Relaxed structures: MgAs2O6

A uniaxial stress strained MgAs2O6 along [11-20]. Positive strain is tensile. Indices refer to the conventional cell of the ordered crystal (P-31m). The atoms and the rest of the lattice relaxed, so that the only stress is the imposed one.

MgAs2O6 (P-31m), relaxed in AM05 (VASP):
{"group": "P-31m", "cell": {"a": 4.799, "c": 4.576}, "sites": [["As", "2d", "1/3", "2/3", 0.5], ["Mg", "1a", 0, 0, 0], ["O", "6k", 0, 0.3628, 0.2763]]}

MgAs2O6 (P-31m), relaxed in TPSS (VASP):
{"group": "P-31m", "cell": {"a": 4.825, "c": 4.588}, "sites": [["As", "2d", "1/3", "2/3", 0.5], ["Mg", "1a", 0, 0, 0], ["O", "6k", 0, 0.3624, 0.2759]]}

MgAs2O6 (P-31m), -0.8% uniaxial strain along [11-20], relaxed in HSE06 (our DFT code):
{"group": "C2/m", "cell": {"a": 4.72, "b": 8.265, "c": 4.566, "beta": 90.0}, "sites": [["As", "4h", 0, 0.3338, 0.5], ["Mg", "2a", 0, 0, 0], ["O", "4i", 0.1372, 0.5, 0.2801], ["O", "8j", 0.1815, 0.182, 0.2797]]}

MgAs2O6 (P-31m), -0.8% uniaxial strain along [11-20], relaxed in PBEsol (our DFT code):
{"group": "C2/m", "cell": {"a": 4.75, "b": 8.318, "c": 4.567, "beta": 90.03}, "sites": [["As", "4h", 0, 0.3338, 0.5], ["Mg", "2a", 0, 0, 0], ["O", "4i", 0.1376, 0.5, 0.2763], ["O", "8j", 0.1812, 0.1818, 0.2759]]}

MgAs2O6 (P-31m), -0.8% uniaxial strain along [11-20], relaxed in r2SCAN (our DFT code):
{"group": "C2/m", "cell": {"a": 4.734, "b": 8.288, "c": 4.552, "beta": 90.02}, "sites": [["As", "4h", 0, 0.3338, 0.5], ["Mg", "2a", 0, 0, 0], ["O", "4i", 0.1378, 0.5, 0.2778], ["O", "8j", 0.1811, 0.1817, 0.2774]]}

MgAs2O6 (P-31m), -0.8% uniaxial strain along [11-20], relaxed in TPSS (VASP):
{"group": "C2/m", "cell": {"a": 4.787, "b": 8.382, "c": 4.595, "beta": 90.0}, "sites": [["As", "4h", 0, 0.3338, 0.5], ["Mg", "2a", 0, 0, 0], ["O", "4i", 0.1385, 0.5, 0.2762], ["O", "8j", 0.1807, 0.1813, 0.2759]]}

MgAs2O6 (P-31m), -0.8% uniaxial strain along [11-20], relaxed in LDA (SIESTA):
{"group": "C2/m", "cell": {"a": 4.778, "b": 8.367, "c": 4.488, "beta": 90.06}, "sites": [["As", "4h", 0, 0.3339, 0.5], ["Mg", "2a", 0, 0, 0], ["O", "4i", 0.1374, 0.5, 0.269], ["O", "8j", 0.181, 0.1818, 0.2686]]}

MgAs2O6 (P-31m), -1.6% uniaxial strain along [11-20], relaxed in HSE06 (our DFT code):
{"group": "C2/m", "cell": {"a": 4.682, "b": 8.289, "c": 4.573, "beta": 90.02}, "sites": [["As", "4h", 0, 0.3343, 0.5], ["Mg", "2a", 0, 0, 0], ["O", "4i", 0.1381, 0.5, 0.2804], ["O", "8j", 0.181, 0.1822, 0.2796]]}

MgAs2O6 (P-31m), -1.6% uniaxial strain along [11-20], relaxed in PBEsol (our DFT code):
{"group": "C2/m", "cell": {"a": 4.712, "b": 8.343, "c": 4.574, "beta": 90.07}, "sites": [["As", "4h", 0, 0.3344, 0.5], ["Mg", "2a", 0, 0, 0], ["O", "4i", 0.1384, 0.5, 0.2767], ["O", "8j", 0.1806, 0.182, 0.2759]]}

MgAs2O6 (P-31m), -1.6% uniaxial strain along [11-20], relaxed in r2SCAN (our DFT code):
{"group": "C2/m", "cell": {"a": 4.695, "b": 8.313, "c": 4.559, "beta": 90.06}, "sites": [["As", "4h", 0, 0.3344, 0.5], ["Mg", "2a", 0, 0, 0], ["O", "4i", 0.1387, 0.5, 0.2781], ["O", "8j", 0.1806, 0.1818, 0.2773]]}

MgAs2O6 (P-31m), -1.6% uniaxial strain along [11-20], relaxed in TPSS (VASP):
{"group": "C2/m", "cell": {"a": 4.748, "b": 8.407, "c": 4.603, "beta": 90.02}, "sites": [["As", "4h", 0, 0.3344, 0.5], ["Mg", "2a", 0, 0, 0], ["O", "4i", 0.1393, 0.5, 0.2765], ["O", "8j", 0.1801, 0.1815, 0.2758]]}

MgAs2O6 (P-31m), -1.6% uniaxial strain along [11-20], relaxed in LDA (SIESTA):
{"group": "C2/m", "cell": {"a": 4.739, "b": 8.392, "c": 4.496, "beta": 90.13}, "sites": [["As", "4h", 0, 0.3344, 0.5], ["Mg", "2a", 0, 0, 0], ["O", "4i", 0.1379, 0.5, 0.2693], ["O", "8j", 0.1802, 0.182, 0.2686]]}

MgAs2O6 (P-31m), -2.4% uniaxial strain along [11-20], relaxed in HSE06 (our DFT code):
{"group": "C2/m", "cell": {"a": 4.644, "b": 8.315, "c": 4.58, "beta": 90.06}, "sites": [["As", "4h", 0, 0.3349, 0.5], ["Mg", "2a", 0, 0, 0], ["O", "4i", 0.139, 0.5, 0.2807], ["O", "8j", 0.1804, 0.1823, 0.2796]]}

MgAs2O6 (P-31m), -2.4% uniaxial strain along [11-20], relaxed in PBEsol (our DFT code):
{"group": "C2/m", "cell": {"a": 4.674, "b": 8.369, "c": 4.582, "beta": 90.12}, "sites": [["As", "4h", 0, 0.3349, 0.5], ["Mg", "2a", 0, 0, 0], ["O", "4i", 0.139, 0.5, 0.277], ["O", "8j", 0.1799, 0.1821, 0.2759]]}

MgAs2O6 (P-31m), -2.4% uniaxial strain along [11-20], relaxed in r2SCAN (our DFT code):
{"group": "C2/m", "cell": {"a": 4.657, "b": 8.338, "c": 4.567, "beta": 90.11}, "sites": [["As", "4h", 0, 0.3349, 0.5], ["Mg", "2a", 0, 0, 0], ["O", "4i", 0.1394, 0.5, 0.2784], ["O", "8j", 0.1799, 0.182, 0.2773]]}

MgAs2O6 (P-31m), -2.4% uniaxial strain along [11-20], relaxed in AM05 (VASP):
{"group": "C2/m", "cell": {"a": 4.684, "b": 8.386, "c": 4.597, "beta": 90.06}, "sites": [["As", "4h", 0, 0.3349, 0.5], ["Mg", "2a", 0, 0, 0], ["O", "4i", 0.1396, 0.5, 0.2773], ["O", "8j", 0.1796, 0.1819, 0.2762]]}

MgAs2O6 (P-31m), -2.4% uniaxial strain along [11-20], relaxed in TPSS (VASP):
{"group": "C2/m", "cell": {"a": 4.709, "b": 8.433, "c": 4.61, "beta": 90.06}, "sites": [["As", "4h", 0, 0.3349, 0.5], ["Mg", "2a", 0, 0, 0], ["O", "4i", 0.14, 0.5, 0.2768], ["O", "8j", 0.1795, 0.1816, 0.2758]]}

MgAs2O6 (P-31m), -2.4% uniaxial strain along [11-20], relaxed in LDA (SIESTA):
{"group": "C2/m", "cell": {"a": 4.701, "b": 8.42, "c": 4.504, "beta": 90.22}, "sites": [["As", "4h", 0, 0.335, 0.5], ["Mg", "2a", 0, 0, 0], ["O", "4i", 0.1384, 0.5, 0.2697], ["O", "8j", 0.1794, 0.1822, 0.2686]]}

MgAs2O6 (P-31m), -2.4% uniaxial strain along [11-20], other dimensions held, relaxed in HSE06 (our DFT code):
{"group": "C2/m", "cell": {"a": 4.644, "b": 8.241, "c": 4.559, "beta": 90.0}, "sites": [["As", "4h", 0, 0.3345, 0.5], ["Mg", "2a", 0, 0, 0], ["O", "4i", 0.1392, 0.5, 0.2795], ["O", "8j", 0.1804, 0.1818, 0.2787]]}

MgAs2O6 (P-31m), -2.4% uniaxial strain along [11-20], other dimensions held, relaxed in PBEsol (our DFT code):
{"group": "C2/m", "cell": {"a": 4.674, "b": 8.294, "c": 4.56, "beta": 90.0}, "sites": [["As", "4h", 0, 0.3345, 0.5], ["Mg", "2a", 0, 0, 0], ["O", "4i", 0.1395, 0.5, 0.2758], ["O", "8j", 0.1801, 0.1815, 0.275]]}

MgAs2O6 (P-31m), -2.4% uniaxial strain along [11-20], other dimensions held, relaxed in r2SCAN (our DFT code):
{"group": "C2/m", "cell": {"a": 4.657, "b": 8.265, "c": 4.545, "beta": 90.0}, "sites": [["As", "4h", 0, 0.3345, 0.5], ["Mg", "2a", 0, 0, 0], ["O", "4i", 0.1398, 0.5, 0.2772], ["O", "8j", 0.1801, 0.1814, 0.2765]]}

MgAs2O6 (P-31m), -2.4% uniaxial strain along [11-20], other dimensions held, relaxed in TPSS (VASP):
{"group": "C2/m", "cell": {"a": 4.709, "b": 8.357, "c": 4.589, "beta": 90.0}, "sites": [["As", "4h", 0, 0.3345, 0.5], ["Mg", "2a", 0, 0, 0], ["O", "4i", 0.1403, 0.5, 0.2756], ["O", "8j", 0.1795, 0.1811, 0.2749]]}

MgAs2O6 (P-31m), -2.4% uniaxial strain along [11-20], other dimensions held, relaxed in LDA (SIESTA):
{"group": "C2/m", "cell": {"a": 4.701, "b": 8.342, "c": 4.48, "beta": 90.0}, "sites": [["As", "4h", 0, 0.3345, 0.5], ["Mg", "2a", 0, 0, 0], ["O", "4i", 0.139, 0.5, 0.2684], ["O", "8j", 0.18, 0.1816, 0.2677]]}
